Relaxed structures: P4/nmm AgLaOS(102) on R-3m Ba3Nb2O8(01-12)

2 cells of AgLaOS(102) on 2 of Ba3Nb2O8(01-12), with [010] along [01-1-1]; the film is strained by −0.9% and −2.3% in the plane and +1.6% along its normal. The learned potential PET-MAD placed the film on the substrate, for up to three pairs of terminations. DFT then relaxed up to 6 Å on each side of the interface, with the rest of the substrate held and the rest of the film rigid, and the same atoms of each slab alone.

The interface (24 Ag, 24 Ba, 24 La, 16 Nb, 88 O and 24 S atoms), relaxed in r2SCAN+rVV10:
200
Lattice="0 7.9162 0 -12.0121 0 0 0 0 50.4" pbc="T T F"
O -6.554 5.894 6.785
O -0.548 5.894 6.785
Ba -8.877 4.947 7.361
Ba -2.871 4.947 7.361
O -6.55 0.85 7.753
O -0.544 0.85 7.753
Nb -6.055 7.051 8.119
Nb -0.049 7.051 8.119
O -10.221 6.821 8.587
O -4.215 6.821 8.587
O -10.353 3.398 8.95
O -4.347 3.398 8.95
O -7.542 3.591 9.082
O -1.536 3.591 9.082
Ba -8.752 1.135 9.229
Ba -2.746 1.135 9.229
O -7.221 6.671 9.53
O -1.215 6.671 9.53
Nb -11.928 3.256 9.934
Nb -5.923 3.256 9.934
O -6.07 1.651 10.832
O -0.064 1.651 10.832
Ba -8.991 5.156 10.977
Ba -2.985 5.156 10.977
O -11.775 4.549 11.25
O -5.769 4.549 11.25
O -9.079 7.822 11.586
O -3.073 7.822 11.586
Ba -6.01 7.215 11.942
Ba -0.004 7.215 11.942
O -8.968 2.883 12.142
O -2.962 2.883 12.142
Nb -9.009 1.216 12.907
Nb -3.003 1.216 12.907
O -10.517 5.683 13.619
O -7.501 5.683 13.619
O -4.511 5.683 13.619
O -1.495 5.683 13.619
Ba -6.006 3.359 13.791
Ba 0 3.359 13.791
O -10.517 1.036 13.964
O -7.501 1.036 13.964
O -4.511 1.036 13.964
O -1.495 1.036 13.964
Nb -9.009 5.503 14.676
Nb -3.003 5.503 14.676
O -9.009 3.849 15.482
O -3.003 3.849 15.482
Ba -6.006 7.45 15.655
Ba 0 7.45 15.655
O -9.009 6.827 15.967
O -3.003 6.827 15.967
O -6.006 2.17 16.291
O 0 2.17 16.291
Ba -9.009 1.547 16.603
Ba -3.003 1.547 16.603
O -6.006 5.148 16.777
O 0 5.148 16.777
Nb -6.006 3.494 17.583
Nb 0 3.494 17.583
O -10.504 0.045 18.295
O -7.514 0.045 18.295
O -4.498 0.045 18.295
O -1.508 0.045 18.295
Ba -9.009 5.638 18.467
Ba -3.003 5.638 18.467
O -10.504 3.314 18.639
O -7.514 3.314 18.639
O -4.498 3.314 18.639
O -1.508 3.314 18.639
Nb -6.006 7.781 19.352
Nb 0 7.781 19.352
O -11.953 6.085 20.049
O -6.097 6.075 20.002
Ba -9.001 1.745 20.354
Ba -3.039 1.795 20.393
O -6.064 1.138 20.701
O -11.916 1.17 20.704
O -2.805 4.374 20.972
O -9.1 4.49 20.954
O -2.832 7.277 21.078
Ba -6.119 3.854 21.193
Ba -0.046 3.871 21.241
O -9.353 7.435 21.791
Nb -2.956 5.789 22.146
Nb -9.109 5.689 22.373
O -7.848 2.381 22.805
O -4.666 5.665 22.836
O -4.492 2.236 22.941
Ba -11.89 7.844 23.143
O -1.593 1.978 23.213
O -7.471 5.579 23.205
O -1.425 5.646 23.189
Ba -6.09 7.91 23.186
O -10.61 5.266 23.372
Nb -3.174 1.864 24.201
O -10.59 1.999 24.314
Nb -8.713 2.151 24.431
Ba -5.715 4.133 24.576
O -3.684 0.129 24.697
Ba -0.446 3.949 24.939
O -7.918 0.642 25.111
O -3.212 3.448 25.184
O -8.026 3.411 25.608
O -5.092 1.806 26.593
O -5.15 5.529 26.595
Ag -10.911 1.465 26.839
S -1.584 1.598 26.908
La -4.168 7.59 27.115
S -1.701 5.659 27.233
La -7.292 1.673 27.509
Ag -11.194 5.712 27.506
La -4.036 3.615 27.627
La -7.384 5.561 27.569
S -9.687 7.584 28.043
S -9.909 3.599 28.068
O -6.301 7.559 28.193
O -6.312 3.658 28.358
Ag -0.463 3.311 28.456
Ag -0.621 7.852 28.498
Ag -1.614 5.537 29.794
O -7.649 1.644 29.883
O -7.672 5.604 29.861
S -4.293 1.636 30.145
Ag -1.783 1.676 30.24
S -4.309 5.601 30.177
La -9.922 1.641 30.603
La -9.929 5.603 30.637
La -6.706 7.585 30.646
La -6.712 3.621 30.721
S -0.389 3.638 31.132
S -0.374 7.566 31.087
Ag -3.033 7.464 31.429
O -8.968 3.625 31.453
Ag -3.084 3.718 31.461
O -8.955 7.58 31.45
Ag -4.341 1.635 32.941
Ag -4.341 5.594 32.941
O -10.35 1.648 32.957
O -10.35 5.606 32.957
S -6.961 1.654 33.31
S -6.961 5.612 33.31
La -0.597 1.644 33.67
La -0.597 5.602 33.67
La -9.41 3.627 33.795
La -9.41 7.585 33.795
S -3.049 3.617 34.15
S -3.049 7.576 34.15
O -11.673 3.626 34.507
Ag -5.668 3.62 34.509
O -11.673 7.585 34.507
Ag -5.668 7.578 34.509
Ag -7.027 1.635 36.003
O -1.024 1.648 36.019
Ag -7.027 5.594 36.003
O -1.024 5.606 36.019
S -9.647 1.654 36.372
S -9.647 5.612 36.372
La -3.283 1.644 36.732
La -3.283 5.602 36.732
La -0.084 3.627 36.857
La -0.084 7.585 36.857
S -5.735 3.617 37.212
S -5.735 7.576 37.212
Ag -8.354 3.62 37.571
O -2.347 3.626 37.569
Ag -8.354 7.578 37.571
O -2.347 7.585 37.569
Ag -9.753 1.645 39.031
Ag -9.753 5.603 39.031
O -3.705 1.646 39.084
O -3.705 5.604 39.084
S -0.345 1.648 39.423
S -0.345 5.606 39.423
La -5.986 1.644 39.713
La -5.986 5.602 39.713
La -2.757 3.625 39.912
La -2.757 7.583 39.912
S -8.405 3.624 40.249
S -8.405 7.582 40.249
Ag -10.974 3.629 40.634
O -5.049 3.625 40.576
Ag -10.974 7.587 40.634
O -5.049 7.583 40.576
O -6.42 1.645 42.073
Ag -0.23 1.651 42.085
O -6.42 5.604 42.073
Ag -0.23 5.609 42.085
S -3.101 1.649 42.721
S -3.101 5.607 42.721
La -5.483 3.623 42.847
La -5.483 7.581 42.847
La -8.64 1.647 42.853
La -8.64 5.605 42.853
S -11.075 3.63 43.329
S -11.075 7.588 43.329
Ag -1.665 3.631 43.389
Ag -1.665 7.589 43.389
O -7.707 3.625 43.619
O -7.707 7.583 43.619

The strained slab of P4/nmm AgLaOS(102) alone (24 Ag, 24 La, 24 O and 24 S atoms), relaxed in r2SCAN+rVV10:
96
Lattice="0 7.9162 0 -12.0121 0 0 0 0 30.24" pbc="T T F"
O -5.038 1.651 6.723
O -5.038 5.604 6.723
Ag -11.075 1.535 6.997
Ag -11.076 5.718 6.998
S -1.673 1.633 7.056
S -1.673 5.62 7.057
La -7.25 1.65 7.524
La -4.087 3.628 7.486
La -7.25 5.605 7.524
La -4.092 7.586 7.488
S -9.692 3.627 7.73
S -9.586 7.584 7.669
Ag -0.406 3.625 8.119
O -6.311 3.627 8.283
O -6.308 7.586 8.282
Ag -0.592 7.585 8.358
Ag -1.72 1.768 9.724
Ag -1.718 5.483 9.723
O -7.67 1.651 9.796
O -7.67 5.607 9.796
S -4.323 1.643 10.119
S -4.323 5.61 10.12
La -9.97 1.655 10.461
La -9.97 5.605 10.461
La -6.733 3.629 10.654
La -6.736 7.587 10.654
S -0.378 3.628 10.99
S -0.37 7.587 10.962
O -9.013 3.63 11.303
O -9.017 7.588 11.296
Ag -2.945 7.581 11.267
Ag -3.018 3.624 11.353
Ag -4.362 1.64 12.8
O -10.371 1.652 12.816
O -10.371 5.61 12.816
Ag -4.362 5.598 12.8
S -6.982 1.658 13.169
S -6.982 5.616 13.169
La -0.618 1.648 13.529
La -0.618 5.607 13.529
La -9.431 3.631 13.653
La -9.431 7.589 13.653
S -3.07 3.622 14.008
S -3.07 7.58 14.008
O -11.694 3.631 14.366
Ag -5.689 3.624 14.368
O -11.694 7.589 14.366
Ag -5.689 7.582 14.368
Ag -7.048 1.64 15.862
O -1.045 1.652 15.878
Ag -7.048 5.598 15.862
O -1.045 5.61 15.878
S -9.668 1.658 16.231
S -9.668 5.616 16.231
La -3.305 1.648 16.591
La -3.305 5.607 16.591
La -0.105 3.631 16.715
La -0.105 7.589 16.715
S -5.756 3.622 17.07
S -5.756 7.58 17.07
Ag -8.376 3.624 17.43
O -2.369 3.631 17.428
Ag -8.376 7.582 17.43
O -2.369 7.589 17.428
Ag -9.775 1.649 18.89
O -3.727 1.651 18.943
Ag -9.775 5.607 18.89
O -3.727 5.609 18.943
S -0.367 1.652 19.282
S -0.367 5.61 19.282
La -6.008 1.648 19.572
La -6.008 5.606 19.572
La -2.778 3.629 19.771
La -2.778 7.587 19.771
S -8.427 3.628 20.108
S -8.427 7.586 20.108
O -5.07 3.629 20.435
O -5.07 7.587 20.435
Ag -10.995 3.633 20.492
Ag -10.995 7.591 20.492
O -6.442 1.65 21.931
Ag -0.252 1.655 21.944
O -6.442 5.608 21.931
Ag -0.252 5.613 21.944
S -3.123 1.653 22.58
S -3.123 5.611 22.58
La -8.662 1.651 22.712
La -5.505 3.628 22.705
La -8.662 5.609 22.712
La -5.505 7.586 22.705
S -11.096 3.634 23.188
Ag -1.687 3.635 23.247
S -11.096 7.592 23.188
Ag -1.687 7.593 23.247
O -7.729 3.629 23.477
O -7.729 7.587 23.477
